Relaxed surfaces of Ca9Ge2S8 (Cm)

Miller indices refer to the conventional cell with roughly a = 23.6 Å, b = 5.7 Å, c = 14.6 Å, beta = 115.3°. A slab's termination, or an adsorbate's site, needn't be the most stable one. Unless it was free, the lattice is the bulk crystal's, which may come from another functional.

A (001) slab (18 Ca, 4 Ge and 16 S atoms), relaxed in r2SCAN with the first 14 atoms held:
38
Lattice="5.7474 0 0 -2.8737 11.7464 0 0 0 27.5409" pbc="T T F"
Ca 0 9.89 11.657
S 2.874 9.919 11.693
S 0 7.171 12.455
Ca 2.874 7.158 12.498
Ca 0 4.406 12.994
S 2.874 4.362 13.08
S 0 1.584 13.631
Ca 2.874 1.605 13.672
Ca 2.874 10.591 14.395
S 0 10.596 14.494
Ca 0 7.848 15.208
S 2.874 7.898 15.298
Ca 2.874 5.045 15.831
S 0 5.095 15.822
S 2.874 2.799 7.471
Ca 0 2.699 7.603
S 0 0.09 8.198
Ca 2.874 0.168 8.285
S 0 9.171 8.909
Ca 2.874 9.173 9.023
S 2.874 6.504 9.709
Ca 0 6.55 9.762
Ca 2.874 3.729 10.138
S 0 3.73 10.172
Ca 0 0.904 10.933
S 2.874 0.915 10.951
Ca 0 2.36 16.275
S 2.874 2.299 16.352
Ca 0 11.162 17.284
Ge 2.874 11.546 17.769
S 0 8.353 17.961
Ca 2.874 8.465 18.143
Ca 0 5.708 18.508
S 2.874 5.537 18.672
Ca 2.874 2.666 19.092
Ge 0 1.89 19.282
Ge -1.588 11.58 20.008
Ge 1.588 11.58 20.008

A (010) slab (72 Ca, 16 Ge and 64 S atoms), relaxed in r2SCAN with the first 74 atoms held:
152
Lattice="14.5202 0 0 5.0774 21.5115 0 0 0 26.1092" pbc="T T F"
Ca 2.859 0.652 11.618
S 5.731 1.139 11.618
Ca 8.524 1.626 11.618
S 11.307 2.246 11.618
Ca 14.058 2.947 11.618
S 2.308 3.431 11.618
Ca 5.113 3.887 11.618
S 7.98 4.393 11.618
Ca 10.757 5.018 11.618
S 13.44 5.855 11.618
Ca 1.765 6.247 11.618
S 4.562 6.728 11.618
Ca 7.267 7.027 11.618
Ge 9.842 8.573 11.618
Ca 13.076 8.741 11.618
S 15.937 9.072 11.618
Ca 4.162 9.542 11.618
Ge 7.7 10.013 11.618
S 12.924 11.476 11.618
Ca 15.565 11.924 11.618
S 3.906 12.372 11.618
Ca 6.721 13.083 11.618
S 9.302 13.977 11.618
Ca 12.088 14.137 11.618
S 14.974 14.718 11.618
Ca 17.767 15.198 11.618
S 5.991 15.916 11.618
Ca 8.8 16.612 11.618
S 11.63 17.044 11.618
Ca 14.408 17.481 11.618
S 17.19 17.967 11.618
Ca 5.463 18.692 11.618
S 8.306 19.379 11.618
Ca 11.171 19.84 11.618
S 14.053 20.334 11.618
Ca 16.829 20.836 11.618
Ge 9.775 10.775 12.852
Ge 14.497 0.02 13.257
S 3.125 0.72 14.491
Ca 5.766 1.168 14.491
S 8.627 1.616 14.491
Ca 11.442 2.327 14.491
S 14.024 3.221 14.491
Ca 2.289 3.381 14.491
S 5.175 3.962 14.491
Ca 7.968 4.442 14.491
S 10.712 5.161 14.491
Ca 13.521 5.856 14.491
S 1.832 6.289 14.491
Ca 4.609 6.725 14.491
S 7.391 7.211 14.491
Ca 10.184 7.937 14.491
S 13.027 8.623 14.491
Ca 15.893 9.084 14.491
S 4.254 9.579 14.491
Ca 7.031 10.08 14.491
Ca 12.658 11.408 14.491
S 15.53 11.895 14.491
Ca 3.803 12.382 14.491
S 6.586 13.002 14.491
Ca 9.336 13.703 14.491
S 12.107 14.187 14.491
Ca 14.912 14.643 14.491
S 17.779 15.149 14.491
Ca 6.035 15.774 14.491
S 8.719 16.611 14.491
Ca 11.564 17.003 14.491
S 14.361 17.483 14.491
Ca 17.066 17.783 14.491
Ge 5.12 19.328 14.491
Ca 8.355 19.496 14.491
S 11.216 19.828 14.491
Ca 13.961 20.298 14.491
Ge 17.498 20.769 14.491
Ge 0.037 0.052 7.508
Ge 5.094 19.191 8.481
Ge 17.427 20.679 8.478
S 8.657 1.616 8.748
S 7.428 7.278 8.672
S 12.98 8.639 8.722
Ca 6.901 10.063 8.739
S 15.488 11.885 8.724
S 6.595 12.981 8.723
S 12.057 14.142 8.718
S 8.699 16.594 8.722
S 14.327 17.438 8.741
S 3.182 0.762 8.83
Ca 5.8 1.18 8.84
Ca 11.544 2.257 8.809
S 14.066 3.25 8.844
Ca 2.299 3.362 8.808
S 5.222 3.992 8.779
Ca 7.996 4.434 8.818
S 10.739 5.124 8.806
S 1.858 6.324 8.757
Ca 4.627 6.715 8.819
Ca 10.207 7.794 8.751
Ca 15.889 9.069 8.842
S 4.206 9.591 8.787
S 17.745 15.117 8.752
Ca 5.978 15.833 8.832
Ca 11.547 17.04 8.848
Ca 8.287 19.578 8.803
S 11.224 19.825 8.77
Ca 13.982 20.294 8.826
Ca 13.557 5.842 8.853
Ca 3.769 12.391 8.852
Ca 14.885 14.642 8.854
Ca 17.03 17.752 8.87
Ca 12.73 11.416 8.973
Ca 9.285 13.844 8.964
Ge 19.422 21.264 10.014
Ge 9.682 10.645 10.175
Ge 19.481 21.401 15.934
Ge 9.623 10.509 16.095
Ca 2.931 0.66 17.136
Ca 14.006 3.088 17.146
Ca 7.232 6.996 17.239
Ca 8.491 1.635 17.257
Ca 5.086 3.887 17.256
Ca 10.699 5.077 17.277
Ca 1.748 6.284 17.261
Ca 13.008 8.822 17.306
S 15.946 9.069 17.34
Ca 4.183 9.539 17.284
S 12.981 11.517 17.279
Ca 15.599 11.935 17.269
Ca 6.823 13.013 17.3
S 9.345 14.005 17.265
Ca 12.098 14.117 17.301
S 15.021 14.748 17.33
Ca 17.795 15.19 17.291
S 6.017 15.88 17.304
Ca 8.836 16.598 17.256
Ca 14.426 17.471 17.29
Ca 11.168 19.824 17.268
S 14.005 20.347 17.322
S 5.689 1.129 17.386
S 11.316 2.225 17.386
S 2.258 3.386 17.391
S 7.946 4.361 17.358
S 13.42 5.839 17.387
S 4.528 6.682 17.368
S 3.936 12.372 17.361
S 11.657 17.08 17.352
S 17.227 18.034 17.437
Ca 5.485 18.55 17.358
S 8.258 19.394 17.387
Ca 16.699 20.819 17.371
Ge 9.815 8.435 17.628
Ge 7.629 9.923 17.631
Ge 9.836 10.808 18.601

A (100) slab (18 Ca, 4 Ge and 16 S atoms), relaxed in r2SCAN with the first 14 atoms held:
38
Lattice="5.7474 0 0 0 14.5202 0 0 0 25.143" pbc="T T F"
S 2.874 7.486 11.075
Ca 0 7.609 11.258
S 0 10.314 11.558
Ca 2.874 10.267 11.561
S 2.874 13.045 11.997
Ca 0 13.112 12.038
S 0 1.436 12.43
Ca 2.874 1.355 12.43
S 2.874 4.164 13.125
Ca 0 4.12 13.267
Ca 2.874 6.908 13.843
S 0 6.896 13.892
S 2.874 9.701 14.324
Ca 0 9.763 14.398
Ge 1.281 4.944 7.572
Ge 4.467 4.944 7.572
Ge 0 7.029 8.233
Ca 2.874 7.769 8.353
S 2.874 10.655 8.695
Ca 0 10.808 8.835
S 0 13.532 9.199
Ca 2.874 13.533 9.275
Ca 0 1.912 9.522
S 2.874 1.767 9.703
Ge 0 5.002 9.813
Ca 2.874 4.599 10.292
S 0 12.58 14.944
Ca 2.874 12.582 14.984
Ca 0 0.897 15.167
S 2.874 0.851 15.272
Ca 2.874 3.567 15.851
S 0 3.543 15.999
Ca 0 6.302 16.564
S 2.874 6.287 16.639
Ca 2.874 9.097 17.042
S 0 9.048 17.148
Ca 0 11.694 17.584
S 2.874 11.779 17.694
